Relaxed structures: Im-3m W(110) on Pbam Pb3O4(110)

12 cells of W(110) on 2 of Pb3O4(110), with [3-31] along [001]; the film is strained by +1.3% and −3.7% in the plane and +1.0% along its normal. The learned potential PET-MAD placed the film on the substrate, for up to three pairs of terminations. DFT then relaxed up to 6 Å on each side of the interface, with the rest of the substrate held and the rest of the film rigid, and the same atoms of each slab alone.

The interface (O64Pb48W72), relaxed in r2SCAN+rVV10:
184
Lattice="-6.878 0 0 -3.439 -12.0012 0 0 0 48" pbc="T T F"
O -6.881 -1.442 6.88
O -3.442 -1.442 6.88
Pb -8.596 -8.965 7.016
Pb -5.157 -8.965 7.016
Pb -5.16 -2.919 7.097
Pb -1.722 -2.919 7.097
O -8.596 -6.581 7.374
O -5.157 -6.581 7.374
O -8.597 -10.997 8.345
O -5.158 -10.997 8.345
O -6.875 -8.613 8.473
O -3.436 -8.613 8.473
Pb -6.877 -6.4 8.713
Pb -3.438 -6.4 8.713
Pb -6.879 -0.372 8.705
Pb -3.44 -0.372 8.705
O -6.878 -4.239 8.985
O -3.439 -4.239 8.985
O -5.162 -1.762 9.132
O -1.722 -1.762 9.132
O -8.597 -6.296 10.165
O -5.158 -6.296 10.165
Pb -8.598 -9.836 10.494
Pb -5.159 -9.836 10.494
Pb -5.159 -3.897 10.54
Pb -1.72 -3.897 10.54
O -6.877 -11.41 10.64
O -3.438 -11.41 10.64
O -6.878 -5.279 12.439
O -3.439 -5.279 12.439
Pb -8.598 -6.855 12.644
Pb -5.159 -6.855 12.644
Pb -5.159 -0.795 12.558
Pb -1.72 -0.795 12.558
O -8.598 -10.383 12.938
O -5.159 -10.383 12.938
O -5.159 -2.915 13.95
O -1.72 -2.915 13.95
O -6.878 -0.424 14.104
O -3.439 -0.424 14.104
Pb -6.878 -10.278 14.356
Pb -3.439 -10.278 14.356
Pb -6.878 -4.277 14.356
Pb -3.439 -4.277 14.356
O -6.878 -8.13 14.609
O -3.439 -8.13 14.609
O -5.159 -5.639 14.763
O -1.72 -5.639 14.763
O -8.598 -10.172 15.774
O -5.159 -10.172 15.774
Pb -5.159 -1.699 16.068
Pb -1.72 -1.699 16.068
Pb -8.598 -7.76 16.155
Pb -5.159 -7.76 16.155
O -6.878 -3.276 16.273
O -3.439 -3.276 16.273
O -6.878 -9.141 18.046
O -3.439 -9.141 18.046
Pb -5.159 -4.657 18.164
Pb -1.72 -4.657 18.164
Pb -8.598 -10.717 18.251
Pb -5.159 -10.717 18.251
O -5.159 -2.244 18.545
O -1.72 -2.244 18.545
O -8.598 -6.777 19.556
O -5.159 -6.777 19.556
O -6.878 -4.287 19.71
O -3.439 -4.287 19.71
Pb -6.878 -8.139 19.963
Pb -3.439 -8.139 19.963
Pb -6.878 -2.138 19.963
Pb -3.439 -2.138 19.963
O -6.878 -11.992 20.215
O -3.439 -11.992 20.215
O -8.598 -9.501 20.369
O -5.159 -9.501 20.369
O -5.159 -2.033 21.381
O -1.72 -2.033 21.381
Pb -5.159 -5.561 21.675
Pb -1.72 -5.561 21.675
Pb -8.598 -11.622 21.761
Pb -5.159 -11.622 21.761
O -6.878 -7.138 21.88
O -3.439 -7.138 21.88
O -3.516 -1.023 23.528
Pb -5.005 -8.444 23.565
O -6.88 -0.939 23.719
Pb -8.491 -8.54 23.809
Pb -5.246 -2.536 23.797
Pb -1.712 -2.495 23.813
O -8.628 -6.279 24.116
O -5.013 -6.074 24.175
O -5.431 -10.634 24.852
O -6.667 -8.141 25.105
Pb -6.96 -11.962 25.389
O -3.617 -8.512 25.525
Pb -6.828 -5.92 25.563
O -8.337 -10.384 25.662
Pb -3.366 -6.004 25.71
Pb -3.496 -11.838 25.774
O -3.373 -3.627 25.857
O -6.904 -3.318 25.972
O -5.042 -1.317 26.008
O -1.935 -1.225 26.028
Pb -5.472 -9.186 26.748
Pb -5.096 -3.121 27.222
Pb -8.875 -8.866 27.272
Pb -1.755 -2.981 27.254
O -5.38 -6.845 27.747
O -7.318 -11.255 28.66
O -6.505 -0.234 28.712
O -8.2 -6.11 28.764
W -5.351 -6.832 29.539
W -8.927 -10.824 29.889
W -6.298 -9.825 29.879
W -3.616 -0.808 29.943
W -4.56 -11.844 30.015
W -3.722 -8.874 29.961
W -7.994 -7.832 29.952
W -2.896 -5.809 29.988
W -7.12 -4.835 29.974
W -4.582 -3.808 29.95
W -1.993 -2.829 29.993
W -6.273 -1.827 29.988
W -6.752 -11.329 32.149
W -3.338 -7.325 32.137
W -7.575 -6.338 32.13
W -5.869 -0.33 32.147
W -4.164 -10.319 32.152
W -8.454 -9.333 32.158
W -5.889 -8.334 32.156
W -5.029 -5.334 32.179
W -2.447 -4.339 32.172
W -6.733 -3.338 32.189
W -4.146 -2.338 32.186
W -1.569 -1.331 32.189
W -4.596 -11.825 34.42
W -8.895 -10.819 34.418
W -6.31 -9.827 34.419
W -3.741 -8.826 34.431
W -8.048 -7.831 34.413
W -5.467 -6.833 34.415
W -2.873 -5.838 34.414
W -7.181 -4.829 34.428
W -4.596 -3.833 34.427
W -2.022 -2.832 34.437
W -6.317 -1.83 34.433
W -3.74 -0.827 34.423
W -6.75 -11.33 36.68
W -4.17 -10.33 36.68
W -8.469 -9.33 36.68
W -5.89 -8.33 36.68
W -3.311 -7.33 36.68
W -7.609 -6.33 36.68
W -5.03 -5.33 36.68
W -2.451 -4.329 36.68
W -6.75 -3.329 36.68
W -4.17 -2.329 36.68
W -1.591 -1.329 36.68
W -5.89 -0.329 36.68
W -4.601 -11.83 38.927
W -8.9 -10.83 38.927
W -6.321 -9.83 38.927
W -3.741 -8.83 38.927
W -8.04 -7.83 38.927
W -5.461 -6.83 38.927
W -2.882 -5.829 38.927
W -7.18 -4.829 38.927
W -4.601 -3.829 38.927
W -2.022 -2.829 38.927
W -6.321 -1.829 38.927
W -3.741 -0.829 38.927
W -6.753 -11.329 41.101
W -4.174 -10.329 41.101
W -8.472 -9.329 41.101
W -5.893 -8.329 41.101
W -3.314 -7.329 41.101
W -7.613 -6.329 41.101
W -5.033 -5.328 41.101
W -2.454 -4.328 41.101
W -6.753 -3.328 41.101
W -4.174 -2.328 41.101
W -1.594 -1.328 41.101
W -5.893 -0.328 41.101

The strained slab of Im-3m W(110) alone (W72), relaxed in r2SCAN+rVV10:
72
Lattice="-6.878 0 0 -3.439 -12.0012 0 0 0 25.6" pbc="T T F"
W -4.543 -11.792 7.233
W -8.841 -10.792 7.233
W -6.262 -9.792 7.233
W -3.683 -8.792 7.233
W -7.982 -7.792 7.233
W -5.402 -6.792 7.233
W -2.823 -5.792 7.233
W -7.122 -4.792 7.233
W -4.543 -3.791 7.233
W -1.964 -2.792 7.233
W -6.262 -1.791 7.233
W -3.683 -0.791 7.233
W -6.692 -11.292 9.413
W -4.113 -10.292 9.413
W -8.412 -9.292 9.413
W -5.832 -8.292 9.413
W -3.253 -7.292 9.413
W -7.552 -6.292 9.413
W -4.973 -5.292 9.413
W -2.393 -4.291 9.413
W -6.692 -3.291 9.413
W -4.113 -2.291 9.413
W -1.534 -1.291 9.413
W -5.832 -0.291 9.413
W -4.543 -11.792 11.676
W -8.841 -10.792 11.676
W -6.262 -9.792 11.676
W -3.683 -8.792 11.676
W -7.982 -7.792 11.676
W -5.402 -6.792 11.676
W -2.823 -5.792 11.676
W -7.122 -4.791 11.676
W -4.543 -3.791 11.676
W -1.963 -2.791 11.676
W -6.262 -1.791 11.676
W -3.683 -0.791 11.676
W -6.692 -11.292 13.93
W -4.112 -10.292 13.93
W -8.411 -9.292 13.93
W -5.832 -8.292 13.93
W -3.253 -7.292 13.93
W -7.551 -6.292 13.93
W -4.972 -5.292 13.93
W -2.393 -4.291 13.93
W -6.692 -3.291 13.93
W -4.112 -2.291 13.93
W -1.533 -1.291 13.93
W -5.832 -0.291 13.93
W -4.543 -11.792 16.178
W -8.842 -10.792 16.178
W -6.263 -9.792 16.178
W -3.683 -8.792 16.178
W -7.982 -7.792 16.178
W -5.403 -6.792 16.178
W -2.824 -5.791 16.178
W -7.122 -4.791 16.178
W -4.543 -3.791 16.178
W -1.964 -2.791 16.178
W -6.263 -1.791 16.178
W -3.683 -0.791 16.178
W -6.695 -11.291 18.351
W -4.116 -10.291 18.351
W -8.414 -9.291 18.351
W -5.835 -8.291 18.351
W -3.256 -7.291 18.351
W -7.555 -6.291 18.351
W -4.975 -5.29 18.351
W -2.396 -4.29 18.351
W -6.695 -3.29 18.351
W -4.116 -2.29 18.351
W -1.536 -1.29 18.351
W -5.835 -0.29 18.351
